Relaxed crystal structures

Hg3As2O6 (P-31m), relaxed in r2SCAN+rVV10:
{"group": "P-31m", "cell": {"a": 4.844, "c": 10.329}, "sites": [["Hg", "1b", 0, 0, 0.5], ["Hg", "2e", 0, 0, 0.2485], ["As", "2c", "1/3", "2/3", 0], ["O", "6k", 0.3779, 0, 0.0993]]}

HgPSe3 (P-31m), relaxed in r2SCAN+rVV10:
{"group": "P-31m", "cell": {"a": 6.557, "c": 6.849}, "sites": [["Hg", "2c", "1/3", "2/3", 0], ["P", "2e", 0, 0, 0.1682], ["Se", "6k", 0.3193, 0, 0.2623]]}

HgTaO3 (P-31m), relaxed in r2SCAN+rVV10:
{"group": "P-31m", "cell": {"a": 5.288, "c": 7.468}, "sites": [["Hg", "2e", 0, 0, 0.3287], ["Ta", "2c", "1/3", "2/3", 0], ["O", "6k", 0.3746, 0, 0.1446]]}
